Relaxed structures from a DFT study of an adlayer of CH3C on N-terminated ε-TaN(10-11)

They can include metastable forms and reference structures, such as a clean host or a free molecule. Learned potentials proposed many of the starting structures, and made any amorphous part.

A slab (C2H3N48Ta48), relaxed in rev-vdW-DF2 with the first 56 atoms held:
101
Lattice="10.7408 0 0 0 10.4199 0 0 0 25" pbc="T T F"
N 3.712 1.023 6
N 9.083 3.628 6
N 3.712 6.233 6
N 9.083 8.838 6
Ta 5.541 0 6.553
Ta 0.17 2.605 6.553
Ta 5.541 5.21 6.553
Ta 0.17 7.815 6.553
Ta 2.224 0 6.961
N 7.594 0.559 6.961
Ta 7.594 2.605 6.961
N 2.224 3.164 6.961
Ta 2.224 5.21 6.961
N 7.594 5.769 6.961
Ta 7.594 7.815 6.961
N 2.224 8.374 6.961
Ta 9.648 0 7.369
Ta 4.277 2.605 7.369
Ta 9.648 5.21 7.369
Ta 4.277 7.815 7.369
N 0.735 1.023 7.922
N 6.106 3.628 7.922
N 0.735 6.233 7.922
N 6.106 8.838 7.922
N 5.292 1.023 8.447
N 10.662 3.628 8.447
N 5.292 6.233 8.447
N 10.662 8.838 8.447
Ta 7.12 0 9
Ta 1.75 2.605 9
Ta 7.12 5.21 9
Ta 1.75 7.815 9
Ta 3.803 0 9.408
N 9.174 0.559 9.408
Ta 9.174 2.605 9.408
N 3.803 3.164 9.408
Ta 3.803 5.21 9.408
N 9.174 5.769 9.408
Ta 9.174 7.815 9.408
N 3.803 8.374 9.408
Ta 0.486 0 9.816
Ta 5.857 2.605 9.816
Ta 0.486 5.21 9.816
Ta 5.857 7.815 9.816
N 2.315 1.023 10.369
N 7.685 3.628 10.369
N 2.315 6.233 10.369
N 7.685 8.838 10.369
N 6.872 1.023 10.894
N 1.501 3.628 10.894
N 6.872 6.233 10.894
N 1.501 8.838 10.894
Ta 8.7 0 11.447
Ta 3.33 2.605 11.447
Ta 8.7 5.21 11.447
Ta 3.33 7.815 11.447
Ta 5.386 5.205 11.848
N 0.007 0.547 11.869
Ta 0.018 2.59 11.862
N 5.378 3.163 11.856
N 0.01 5.754 11.863
Ta 0.025 7.796 11.857
N 5.385 8.377 11.864
Ta 5.384 10.415 11.855
Ta 7.434 2.623 12.251
Ta 2.064 5.205 12.265
Ta 7.441 7.817 12.275
Ta 2.059 10.412 12.276
N 3.907 1.022 12.806
N 9.263 3.629 12.796
N 3.901 6.235 12.796
N 9.287 8.835 12.818
N 8.414 1.033 13.248
N 3.043 3.61 13.332
N 8.418 6.21 13.33
N 3.047 8.813 13.343
Ta 4.982 2.62 13.942
Ta 10.337 5.19 13.936
Ta 4.985 7.858 13.938
Ta 10.306 10.405 13.964
N 1.602 0.583 14.329
Ta 1.495 2.603 14.266
N 6.987 3.216 14.303
Ta 6.851 5.223 14.262
N 1.627 5.77 14.324
Ta 1.504 7.784 14.261
Ta 6.981 0.043 14.394
N 7.035 8.425 14.359
Ta 3.747 0.04 14.609
Ta 9.006 2.545 14.644
Ta 3.726 5.247 14.592
Ta 9.101 7.79 14.611
N 5.386 0.989 15.173
N 10.71 3.513 15.154
N 5.367 6.199 15.162
N 0.01 8.737 15.155
C 8.81 0.593 15.612
C 9.006 0.318 17.091
H 9.746 9.938 17.27
H 8.063 0.022 17.583
H 9.371 1.21 17.634

A slab (C2H3N48Ta48), relaxed in rev-vdW-DF2 with the first 56 atoms held:
101
Lattice="10.7408 0 0 0 10.4199 0 0 0 25" pbc="T T F"
N 3.712 1.023 6
N 9.083 3.628 6
N 3.712 6.233 6
N 9.083 8.838 6
Ta 5.541 0 6.553
Ta 0.17 2.605 6.553
Ta 5.541 5.21 6.553
Ta 0.17 7.815 6.553
Ta 2.224 0 6.961
N 7.594 0.559 6.961
Ta 7.594 2.605 6.961
N 2.224 3.164 6.961
Ta 2.224 5.21 6.961
N 7.594 5.769 6.961
Ta 7.594 7.815 6.961
N 2.224 8.374 6.961
Ta 9.648 0 7.369
Ta 4.277 2.605 7.369
Ta 9.648 5.21 7.369
Ta 4.277 7.815 7.369
N 0.735 1.023 7.922
N 6.106 3.628 7.922
N 0.735 6.233 7.922
N 6.106 8.838 7.922
N 5.292 1.023 8.447
N 10.662 3.628 8.447
N 5.292 6.233 8.447
N 10.662 8.838 8.447
Ta 7.12 0 9
Ta 1.75 2.605 9
Ta 7.12 5.21 9
Ta 1.75 7.815 9
Ta 3.803 0 9.408
N 9.174 0.559 9.408
Ta 9.174 2.605 9.408
N 3.803 3.164 9.408
Ta 3.803 5.21 9.408
N 9.174 5.769 9.408
Ta 9.174 7.815 9.408
N 3.803 8.374 9.408
Ta 0.486 0 9.816
Ta 5.857 2.605 9.816
Ta 0.486 5.21 9.816
Ta 5.857 7.815 9.816
N 2.315 1.023 10.369
N 7.685 3.628 10.369
N 2.315 6.233 10.369
N 7.685 8.838 10.369
N 6.872 1.023 10.894
N 1.501 3.628 10.894
N 6.872 6.233 10.894
N 1.501 8.838 10.894
Ta 8.7 0 11.447
Ta 3.33 2.605 11.447
Ta 8.7 5.21 11.447
Ta 3.33 7.815 11.447
Ta 0.016 7.81 11.848
N 0.015 0.562 11.864
Ta 0.014 2.6 11.855
N 5.378 3.152 11.869
Ta 5.388 5.195 11.862
N 0.007 5.768 11.856
N 5.38 8.359 11.863
Ta 5.395 10.401 11.857
Ta 2.07 0.003 12.275
Ta 7.43 2.597 12.276
Ta 2.063 5.228 12.251
Ta 7.434 7.81 12.265
N 3.916 1.02 12.818
N 9.277 3.627 12.806
N 3.893 6.234 12.796
N 9.272 8.84 12.796
N 3.044 3.638 13.248
N 8.417 0.999 13.343
N 8.413 6.215 13.332
N 3.047 8.815 13.33
Ta 10.355 0.043 13.938
Ta 10.352 5.225 13.942
Ta 4.967 7.795 13.936
Ta 4.936 2.59 13.964
N 6.973 3.187 14.329
Ta 6.865 5.207 14.266
N 1.616 5.822 14.303
Ta 1.481 7.828 14.262
N 6.997 8.375 14.324
Ta 6.874 10.389 14.261
N 1.665 0.61 14.359
Ta 1.611 2.648 14.395
Ta 9.118 2.645 14.609
Ta 3.636 5.15 14.644
Ta 9.096 7.852 14.592
Ta 3.73 10.395 14.611
N 5.381 0.922 15.155
N 0.015 3.595 15.173
N 5.34 6.118 15.154
N 10.738 8.804 15.162
C 3.439 3.199 15.612
C 3.64 2.926 17.091
H 4.382 2.128 17.268
H 2.699 2.631 17.588
H 4.007 3.82 17.631

A slab (C8H12N48Ta48), relaxed in rev-vdW-DF2 with the first 56 atoms held:
116
Lattice="10.7408 0 0 0 10.4199 0 0 0 25" pbc="T T F"
N 3.712 1.023 6
N 9.083 3.628 6
N 3.712 6.233 6
N 9.083 8.838 6
Ta 5.541 0 6.553
Ta 0.17 2.605 6.553
Ta 5.541 5.21 6.553
Ta 0.17 7.815 6.553
Ta 2.224 0 6.961
N 7.594 0.559 6.961
Ta 7.594 2.605 6.961
N 2.224 3.164 6.961
Ta 2.224 5.21 6.961
N 7.594 5.769 6.961
Ta 7.594 7.815 6.961
N 2.224 8.374 6.961
Ta 9.648 0 7.369
Ta 4.277 2.605 7.369
Ta 9.648 5.21 7.369
Ta 4.277 7.815 7.369
N 0.735 1.023 7.922
N 6.106 3.628 7.922
N 0.735 6.233 7.922
N 6.106 8.838 7.922
N 5.292 1.023 8.447
N 10.662 3.628 8.447
N 5.292 6.233 8.447
N 10.662 8.838 8.447
Ta 7.12 0 9
Ta 1.75 2.605 9
Ta 7.12 5.21 9
Ta 1.75 7.815 9
Ta 3.803 0 9.408
N 9.174 0.559 9.408
Ta 9.174 2.605 9.408
N 3.803 3.164 9.408
Ta 3.803 5.21 9.408
N 9.174 5.769 9.408
Ta 9.174 7.815 9.408
N 3.803 8.374 9.408
Ta 0.486 0 9.816
Ta 5.857 2.605 9.816
Ta 0.486 5.21 9.816
Ta 5.857 7.815 9.816
N 2.315 1.023 10.369
N 7.685 3.628 10.369
N 2.315 6.233 10.369
N 7.685 8.838 10.369
N 6.872 1.023 10.894
N 1.501 3.628 10.894
N 6.872 6.233 10.894
N 1.501 8.838 10.894
Ta 8.7 0 11.447
Ta 3.33 2.605 11.447
Ta 8.7 5.21 11.447
Ta 3.33 7.815 11.447
N 0.011 0.559 11.879
Ta 0.013 2.601 11.865
N 5.382 3.164 11.879
Ta 5.384 5.206 11.865
N 0.011 5.768 11.879
Ta 0.013 7.811 11.865
N 5.382 8.373 11.879
Ta 5.384 10.415 11.865
Ta 2.057 0.014 12.263
Ta 7.427 2.619 12.263
Ta 2.057 5.224 12.263
Ta 7.427 7.829 12.263
N 3.906 1.027 12.824
N 9.276 3.632 12.824
N 3.906 6.237 12.824
N 9.276 8.842 12.824
N 8.416 1.03 13.249
N 3.045 3.635 13.249
N 8.416 6.24 13.25
N 3.045 8.845 13.249
Ta 4.935 2.556 13.97
Ta 10.305 5.161 13.97
Ta 4.935 7.766 13.97
Ta 10.305 10.371 13.97
N 1.611 0.592 14.338
N 6.981 3.197 14.338
N 1.611 5.802 14.338
N 6.981 8.407 14.338
Ta 6.961 0.03 14.366
Ta 1.591 2.635 14.366
Ta 6.961 5.24 14.366
Ta 1.591 7.845 14.366
Ta 9.012 2.5 14.663
Ta 3.642 5.105 14.663
Ta 9.012 7.71 14.663
Ta 3.642 10.315 14.664
N 5.341 0.87 15.176
N 10.711 3.475 15.176
N 5.341 6.08 15.176
N 10.711 8.685 15.176
C 8.791 0.555 15.605
C 3.42 3.16 15.605
C 8.792 5.765 15.605
C 3.421 8.37 15.605
C 8.964 0.255 17.085
C 3.591 2.862 17.085
C 8.965 5.468 17.085
C 3.593 8.072 17.085
H 4.326 2.058 17.264
H 9.697 4.661 17.263
H 4.326 7.266 17.262
H 9.699 9.87 17.262
H 9.32 1.139 17.648
H 2.637 2.563 17.555
H 3.946 3.746 17.647
H 8.011 5.173 17.558
H 9.326 6.351 17.645
H 2.639 7.775 17.556
H 3.952 8.955 17.646
H 8.01 10.375 17.555

A slab (C8H12N48Ta48), relaxed in rev-vdW-DF2 with the first 56 atoms held:
116
Lattice="10.7408 0 0 0 10.4199 0 0 0 25" pbc="T T F"
N 3.712 1.023 6
N 9.083 3.628 6
N 3.712 6.233 6
N 9.083 8.838 6
Ta 5.541 0 6.553
Ta 0.17 2.605 6.553
Ta 5.541 5.21 6.553
Ta 0.17 7.815 6.553
Ta 2.224 0 6.961
N 7.594 0.559 6.961
Ta 7.594 2.605 6.961
N 2.224 3.164 6.961
Ta 2.224 5.21 6.961
N 7.594 5.769 6.961
Ta 7.594 7.815 6.961
N 2.224 8.374 6.961
Ta 9.648 0 7.369
Ta 4.277 2.605 7.369
Ta 9.648 5.21 7.369
Ta 4.277 7.815 7.369
N 0.735 1.023 7.922
N 6.106 3.628 7.922
N 0.735 6.233 7.922
N 6.106 8.838 7.922
N 5.292 1.023 8.447
N 10.662 3.628 8.447
N 5.292 6.233 8.447
N 10.662 8.838 8.447
Ta 7.12 0 9
Ta 1.75 2.605 9
Ta 7.12 5.21 9
Ta 1.75 7.815 9
Ta 3.803 0 9.408
N 9.174 0.559 9.408
Ta 9.174 2.605 9.408
N 3.803 3.164 9.408
Ta 3.803 5.21 9.408
N 9.174 5.769 9.408
Ta 9.174 7.815 9.408
N 3.803 8.374 9.408
Ta 0.486 0 9.816
Ta 5.857 2.605 9.816
Ta 0.486 5.21 9.816
Ta 5.857 7.815 9.816
N 2.315 1.023 10.369
N 7.685 3.628 10.369
N 2.315 6.233 10.369
N 7.685 8.838 10.369
N 6.872 1.023 10.894
N 1.501 3.628 10.894
N 6.872 6.233 10.894
N 1.501 8.838 10.894
Ta 8.7 0 11.447
Ta 3.33 2.605 11.447
Ta 8.7 5.21 11.447
Ta 3.33 7.815 11.447
N 0.011 0.558 11.879
Ta 0.014 2.601 11.865
N 5.382 3.164 11.879
Ta 5.384 5.205 11.865
N 0.011 5.768 11.879
Ta 0.013 7.811 11.865
N 5.382 8.373 11.879
Ta 5.384 10.415 11.865
Ta 2.057 0.014 12.263
Ta 7.427 2.619 12.263
Ta 2.057 5.224 12.263
Ta 7.427 7.829 12.263
N 3.906 1.027 12.824
N 9.276 3.632 12.824
N 3.906 6.237 12.824
N 9.276 8.842 12.824
N 8.416 1.03 13.249
N 3.045 3.635 13.249
N 8.416 6.24 13.249
N 3.045 8.845 13.249
Ta 4.935 2.556 13.97
Ta 10.305 5.161 13.97
Ta 4.935 7.766 13.97
Ta 10.305 10.371 13.97
N 1.611 0.592 14.338
N 6.981 3.197 14.338
N 1.611 5.802 14.338
N 6.981 8.407 14.338
Ta 6.961 0.03 14.366
Ta 1.591 2.635 14.366
Ta 6.961 5.24 14.366
Ta 1.591 7.845 14.366
Ta 9.012 2.5 14.663
Ta 3.642 5.104 14.664
Ta 9.012 7.71 14.663
Ta 3.642 10.314 14.663
N 5.341 0.87 15.176
N 10.711 3.475 15.176
N 5.341 6.08 15.176
N 10.711 8.685 15.176
C 8.792 0.554 15.605
C 3.421 3.159 15.605
C 8.792 5.764 15.604
C 3.421 8.369 15.604
C 8.964 0.257 17.084
C 3.593 2.86 17.084
C 8.964 5.466 17.084
C 3.593 8.07 17.084
H 4.334 2.061 17.262
H 9.71 4.671 17.262
H 4.342 7.279 17.263
H 9.719 9.892 17.264
H 8.016 10.35 17.55
H 2.641 2.551 17.553
H 3.94 3.746 17.649
H 8.014 5.153 17.553
H 9.307 6.354 17.649
H 2.643 7.752 17.551
H 3.931 8.96 17.65
H 9.293 1.149 17.651

A slab (C8H12N48Ta48), relaxed in rev-vdW-DF2 with the first 56 atoms held:
116
Lattice="10.7408 0 0 0 10.4199 0 0 0 25" pbc="T T F"
N 3.712 1.023 6
N 9.083 3.628 6
N 3.712 6.233 6
N 9.083 8.838 6
Ta 5.541 0 6.553
Ta 0.17 2.605 6.553
Ta 5.541 5.21 6.553
Ta 0.17 7.815 6.553
Ta 2.224 0 6.961
N 7.594 0.559 6.961
Ta 7.594 2.605 6.961
N 2.224 3.164 6.961
Ta 2.224 5.21 6.961
N 7.594 5.769 6.961
Ta 7.594 7.815 6.961
N 2.224 8.374 6.961
Ta 9.648 0 7.369
Ta 4.277 2.605 7.369
Ta 9.648 5.21 7.369
Ta 4.277 7.815 7.369
N 0.735 1.023 7.922
N 6.106 3.628 7.922
N 0.735 6.233 7.922
N 6.106 8.838 7.922
N 5.292 1.023 8.447
N 10.662 3.628 8.447
N 5.292 6.233 8.447
N 10.662 8.838 8.447
Ta 7.12 0 9
Ta 1.75 2.605 9
Ta 7.12 5.21 9
Ta 1.75 7.815 9
Ta 3.803 0 9.408
N 9.174 0.559 9.408
Ta 9.174 2.605 9.408
N 3.803 3.164 9.408
Ta 3.803 5.21 9.408
N 9.174 5.769 9.408
Ta 9.174 7.815 9.408
N 3.803 8.374 9.408
Ta 0.486 0 9.816
Ta 5.857 2.605 9.816
Ta 0.486 5.21 9.816
Ta 5.857 7.815 9.816
N 2.315 1.023 10.369
N 7.685 3.628 10.369
N 2.315 6.233 10.369
N 7.685 8.838 10.369
N 6.872 1.023 10.894
N 1.501 3.628 10.894
N 6.872 6.233 10.894
N 1.501 8.838 10.894
Ta 8.7 0 11.447
Ta 3.33 2.605 11.447
Ta 8.7 5.21 11.447
Ta 3.33 7.815 11.447
N 0.011 0.558 11.879
Ta 0.013 2.601 11.865
N 5.382 3.164 11.879
Ta 5.384 5.205 11.865
N 0.011 5.768 11.879
Ta 0.013 7.811 11.865
N 5.382 8.373 11.879
Ta 5.384 10.415 11.865
Ta 2.057 0.014 12.263
Ta 7.427 2.619 12.263
Ta 2.057 5.224 12.263
Ta 7.427 7.829 12.263
N 3.906 1.027 12.824
N 9.276 3.632 12.824
N 3.906 6.237 12.824
N 9.276 8.842 12.824
N 8.416 1.03 13.249
N 3.045 3.635 13.25
N 8.416 6.24 13.249
N 3.045 8.845 13.249
Ta 4.935 2.556 13.97
Ta 10.305 5.161 13.97
Ta 4.935 7.766 13.97
Ta 10.305 10.371 13.97
N 1.611 0.592 14.338
N 6.981 3.197 14.338
N 1.611 5.802 14.338
N 6.981 8.407 14.338
Ta 6.961 0.03 14.366
Ta 1.591 2.635 14.366
Ta 6.961 5.24 14.366
Ta 1.591 7.845 14.366
Ta 9.012 2.499 14.663
Ta 3.642 5.105 14.663
Ta 9.012 7.71 14.663
Ta 3.641 10.314 14.663
N 5.34 0.87 15.176
N 10.711 3.475 15.176
N 5.341 6.08 15.176
N 10.711 8.685 15.176
C 8.791 0.554 15.605
C 3.421 3.161 15.605
C 8.791 5.764 15.605
C 3.421 8.369 15.604
C 8.963 0.256 17.084
C 3.595 2.864 17.085
C 8.962 5.465 17.084
C 3.59 8.068 17.084
H 4.296 2.029 17.261
H 9.697 4.661 17.262
H 4.338 7.275 17.263
H 9.701 9.875 17.262
H 2.639 7.75 17.549
H 9.315 1.142 17.648
H 2.634 2.61 17.567
H 3.997 3.734 17.638
H 8.008 5.166 17.555
H 9.318 6.349 17.648
H 8.01 10.373 17.554
H 3.928 8.956 17.652

A slab (C12H18N48Ta48), relaxed in rev-vdW-DF2 with the first 56 atoms held:
126
Lattice="10.7408 0 0 0 10.4199 0 0 0 25" pbc="T T F"
N 3.712 1.023 6
N 9.083 3.628 6
N 3.712 6.233 6
N 9.083 8.838 6
Ta 5.541 0 6.553
Ta 0.17 2.605 6.553
Ta 5.541 5.21 6.553
Ta 0.17 7.815 6.553
Ta 2.224 0 6.961
N 7.594 0.559 6.961
Ta 7.594 2.605 6.961
N 2.224 3.164 6.961
Ta 2.224 5.21 6.961
N 7.594 5.769 6.961
Ta 7.594 7.815 6.961
N 2.224 8.374 6.961
Ta 9.648 0 7.369
Ta 4.277 2.605 7.369
Ta 9.648 5.21 7.369
Ta 4.277 7.815 7.369
N 0.735 1.023 7.922
N 6.106 3.628 7.922
N 0.735 6.233 7.922
N 6.106 8.838 7.922
N 5.292 1.023 8.447
N 10.662 3.628 8.447
N 5.292 6.233 8.447
N 10.662 8.838 8.447
Ta 7.12 0 9
Ta 1.75 2.605 9
Ta 7.12 5.21 9
Ta 1.75 7.815 9
Ta 3.803 0 9.408
N 9.174 0.559 9.408
Ta 9.174 2.605 9.408
N 3.803 3.164 9.408
Ta 3.803 5.21 9.408
N 9.174 5.769 9.408
Ta 9.174 7.815 9.408
N 3.803 8.374 9.408
Ta 0.486 0 9.816
Ta 5.857 2.605 9.816
Ta 0.486 5.21 9.816
Ta 5.857 7.815 9.816
N 2.315 1.023 10.369
N 7.685 3.628 10.369
N 2.315 6.233 10.369
N 7.685 8.838 10.369
N 6.872 1.023 10.894
N 1.501 3.628 10.894
N 6.872 6.233 10.894
N 1.501 8.838 10.894
Ta 8.7 0 11.447
Ta 3.33 2.605 11.447
Ta 8.7 5.21 11.447
Ta 3.33 7.815 11.447
Ta 5.374 -0.001 11.878
N 0.014 0.556 11.874
Ta 0.012 2.593 11.853
N 5.381 3.165 11.866
Ta 5.374 5.209 11.878
N 0.014 5.766 11.874
Ta 0.012 7.803 11.853
N 5.381 8.375 11.866
Ta 2.064 0.017 12.271
Ta 7.434 2.615 12.255
Ta 2.064 5.227 12.271
Ta 7.434 7.825 12.255
N 3.905 1.044 12.833
N 9.282 3.626 12.81
N 3.905 6.254 12.833
N 9.282 8.836 12.81
N 8.416 1.015 13.253
N 3.051 3.637 13.254
N 8.416 6.225 13.253
N 3.051 8.847 13.254
Ta 4.911 2.586 13.999
Ta 10.289 5.146 13.973
Ta 4.911 7.796 13.999
Ta 10.289 10.356 13.974
N 1.6 0.566 14.342
Ta 1.569 2.617 14.339
N 7 3.187 14.28
N 1.6 5.776 14.342
Ta 1.569 7.827 14.339
N 7 8.397 14.28
Ta 6.921 0.017 14.377
Ta 6.921 5.227 14.377
Ta 8.991 2.49 14.656
Ta 3.673 5.063 14.727
Ta 8.991 7.7 14.656
Ta 3.673 10.273 14.728
N 10.693 3.457 15.165
N 10.693 8.667 15.165
N 5.335 1.139 15.3
N 5.335 6.349 15.3
C 8.809 0.54 15.609
C 3.281 3.096 15.608
C 8.808 5.75 15.609
C 3.281 8.306 15.609
C 5.381 0.014 16.109
C 5.381 5.224 16.109
C 9.103 0.261 17.074
C 3.361 2.711 17.076
C 9.102 5.47 17.075
C 3.361 7.921 17.076
H 10.107 5.04 17.217
H 10.112 10.26 17.218
H 2.962 1.701 17.291
H 2.964 6.909 17.291
H 4.398 2.732 17.448
H 4.397 7.944 17.449
H 8.378 4.761 17.513
H 8.386 9.963 17.51
C 5.619 0.09 17.596
C 5.617 5.299 17.597
H 9.038 1.174 17.696
H 2.774 3.407 17.702
H 9.047 6.386 17.694
H 2.772 8.615 17.702
H 6.318 0.908 17.84
H 6.315 6.119 17.842
H 6.053 4.359 17.965
H 6.055 9.569 17.964
H 4.69 0.262 18.167
H 4.687 5.471 18.166

A slab (C12H18N48Ta48), relaxed in rev-vdW-DF2 with the first 56 atoms held:
126
Lattice="10.7408 0 0 0 10.4199 0 0 0 25" pbc="T T F"
N 3.712 1.023 6
N 9.083 3.628 6
N 3.712 6.233 6
N 9.083 8.838 6
Ta 5.541 0 6.553
Ta 0.17 2.605 6.553
Ta 5.541 5.21 6.553
Ta 0.17 7.815 6.553
Ta 2.224 0 6.961
N 7.594 0.559 6.961
Ta 7.594 2.605 6.961
N 2.224 3.164 6.961
Ta 2.224 5.21 6.961
N 7.594 5.769 6.961
Ta 7.594 7.815 6.961
N 2.224 8.374 6.961
Ta 9.648 0 7.369
Ta 4.277 2.605 7.369
Ta 9.648 5.21 7.369
Ta 4.277 7.815 7.369
N 0.735 1.023 7.922
N 6.106 3.628 7.922
N 0.735 6.233 7.922
N 6.106 8.838 7.922
N 5.292 1.023 8.447
N 10.662 3.628 8.447
N 5.292 6.233 8.447
N 10.662 8.838 8.447
Ta 7.12 0 9
Ta 1.75 2.605 9
Ta 7.12 5.21 9
Ta 1.75 7.815 9
Ta 3.803 0 9.408
N 9.174 0.559 9.408
Ta 9.174 2.605 9.408
N 3.803 3.164 9.408
Ta 3.803 5.21 9.408
N 9.174 5.769 9.408
Ta 9.174 7.815 9.408
N 3.803 8.374 9.408
Ta 0.486 0 9.816
Ta 5.857 2.605 9.816
Ta 0.486 5.21 9.816
Ta 5.857 7.815 9.816
N 2.315 1.023 10.369
N 7.685 3.628 10.369
N 2.315 6.233 10.369
N 7.685 8.838 10.369
N 6.872 1.023 10.894
N 1.501 3.628 10.894
N 6.872 6.233 10.894
N 1.501 8.838 10.894
Ta 8.7 0 11.447
Ta 3.33 2.605 11.447
Ta 8.7 5.21 11.447
Ta 3.33 7.815 11.447
Ta 0.013 7.805 11.848
N 0.017 0.557 11.874
Ta 0.006 2.599 11.88
N 5.388 3.168 11.875
Ta 5.381 5.204 11.86
N 0.006 5.766 11.864
N 5.378 8.367 11.865
Ta 5.375 10.414 11.874
Ta 7.432 7.832 12.249
Ta 2.077 0.02 12.262
Ta 7.436 2.617 12.279
Ta 2.049 5.218 12.264
N 3.912 1.042 12.828
N 9.276 3.641 12.835
N 3.906 6.23 12.818
N 9.287 8.839 12.808
N 8.415 6.251 13.241
N 3.062 8.835 13.243
N 8.419 1.008 13.269
N 3.034 3.63 13.265
Ta 4.891 2.592 13.99
Ta 10.263 5.184 13.986
Ta 4.941 7.753 13.981
Ta 10.311 10.367 13.988
N 1.643 0.527 14.311
N 6.994 3.214 14.335
N 1.584 5.828 14.302
Ta 1.562 7.855 14.326
N 6.978 8.365 14.29
Ta 6.898 0.004 14.361
Ta 1.551 2.591 14.394
Ta 6.966 5.248 14.364
Ta 9.054 2.413 14.723
Ta 3.605 5.142 14.671
Ta 8.98 7.75 14.663
Ta 3.687 10.232 14.716
N 5.338 6.079 15.173
N 10.698 8.697 15.172
N 5.326 1.123 15.283
N 10.698 3.721 15.276
C 8.708 0.392 15.602
C 3.396 3.214 15.623
C 8.766 5.819 15.601
C 3.337 8.199 15.567
C 5.32 0.008 16.113
C 0.004 2.605 16.107
C 3.435 7.687 16.991
C 8.948 10.36 17.03
C 3.659 3.05 17.115
C 8.918 5.601 17.102
H 3.075 6.638 17.106
H 4.727 2.878 17.327
H 8.463 9.387 17.259
H 10.02 10.236 17.251
H 9.975 5.52 17.404
H 4.471 7.691 17.367
H 8.414 4.681 17.451
C 5.575 0.082 17.598
H 3.099 2.204 17.551
C 0.196 2.705 17.601
H 3.36 3.943 17.696
H 8.471 6.426 17.687
H 2.816 8.288 17.681
H 8.539 0.659 17.76
H 6.306 0.871 17.838
H 0.907 3.51 17.852
H 0.596 1.762 17.998
H 5.973 9.546 17.968
H 9.997 2.916 18.14
H 4.654 0.297 18.168

A slab (C12H18N48Ta48), relaxed in rev-vdW-DF2 with the first 56 atoms held:
126
Lattice="10.7408 0 0 0 10.4199 0 0 0 25" pbc="T T F"
N 3.712 1.023 6
N 9.083 3.628 6
N 3.712 6.233 6
N 9.083 8.838 6
Ta 5.541 0 6.553
Ta 0.17 2.605 6.553
Ta 5.541 5.21 6.553
Ta 0.17 7.815 6.553
Ta 2.224 0 6.961
N 7.594 0.559 6.961
Ta 7.594 2.605 6.961
N 2.224 3.164 6.961
Ta 2.224 5.21 6.961
N 7.594 5.769 6.961
Ta 7.594 7.815 6.961
N 2.224 8.374 6.961
Ta 9.648 0 7.369
Ta 4.277 2.605 7.369
Ta 9.648 5.21 7.369
Ta 4.277 7.815 7.369
N 0.735 1.023 7.922
N 6.106 3.628 7.922
N 0.735 6.233 7.922
N 6.106 8.838 7.922
N 5.292 1.023 8.447
N 10.662 3.628 8.447
N 5.292 6.233 8.447
N 10.662 8.838 8.447
Ta 7.12 0 9
Ta 1.75 2.605 9
Ta 7.12 5.21 9
Ta 1.75 7.815 9
Ta 3.803 0 9.408
N 9.174 0.559 9.408
Ta 9.174 2.605 9.408
N 3.803 3.164 9.408
Ta 3.803 5.21 9.408
N 9.174 5.769 9.408
Ta 9.174 7.815 9.408
N 3.803 8.374 9.408
Ta 0.486 0 9.816
Ta 5.857 2.605 9.816
Ta 0.486 5.21 9.816
Ta 5.857 7.815 9.816
N 2.315 1.023 10.369
N 7.685 3.628 10.369
N 2.315 6.233 10.369
N 7.685 8.838 10.369
N 6.872 1.023 10.894
N 1.501 3.628 10.894
N 6.872 6.233 10.894
N 1.501 8.838 10.894
Ta 8.7 0 11.447
Ta 3.33 2.605 11.447
Ta 8.7 5.21 11.447
Ta 3.33 7.815 11.447
Ta 0.013 7.805 11.848
N 0.017 0.557 11.874
Ta 0.006 2.599 11.88
N 5.388 3.168 11.875
Ta 5.381 5.204 11.86
N 0.006 5.766 11.864
N 5.378 8.367 11.865
Ta 5.376 10.414 11.874
Ta 7.432 7.832 12.249
Ta 2.077 0.02 12.262
Ta 7.436 2.617 12.279
Ta 2.048 5.218 12.264
N 3.912 1.042 12.828
N 9.277 3.641 12.835
N 3.906 6.23 12.818
N 9.287 8.839 12.808
N 8.415 6.252 13.241
N 3.062 8.835 13.244
N 8.419 1.008 13.269
N 3.034 3.63 13.265
Ta 4.891 2.591 13.99
Ta 10.263 5.184 13.986
Ta 4.941 7.753 13.981
Ta 10.311 10.367 13.988
N 1.643 0.527 14.311
N 6.994 3.215 14.335
N 1.584 5.828 14.302
Ta 1.562 7.855 14.326
N 6.978 8.365 14.29
Ta 6.898 0.004 14.361
Ta 1.551 2.591 14.394
Ta 6.966 5.248 14.364
Ta 9.054 2.413 14.724
Ta 3.605 5.142 14.671
Ta 8.98 7.75 14.663
Ta 3.687 10.232 14.716
N 5.338 6.079 15.173
N 10.698 8.696 15.172
N 5.326 1.123 15.283
N 10.697 3.721 15.277
C 8.709 0.391 15.602
C 3.396 3.214 15.623
C 8.765 5.819 15.601
C 3.337 8.2 15.567
C 5.323 0.008 16.112
C 0.006 2.605 16.106
C 3.434 7.689 16.992
C 8.949 10.358 17.029
C 3.659 3.049 17.115
C 8.915 5.591 17.102
H 3.056 6.647 17.111
H 4.727 2.878 17.327
H 8.468 9.383 17.257
H 10.021 10.239 17.251
H 8.457 4.642 17.435
H 9.972 5.559 17.413
H 4.472 7.677 17.362
H 3.1 2.203 17.55
C 5.575 0.081 17.597
C 0.198 2.705 17.6
H 3.358 3.942 17.697
H 8.421 6.386 17.692
H 2.829 8.302 17.684
H 8.536 0.654 17.761
H 6.307 0.868 17.839
H 0.905 3.514 17.851
H 0.604 1.763 17.997
H 5.969 9.544 17.968
H 9.998 2.91 18.141
H 4.653 0.298 18.165
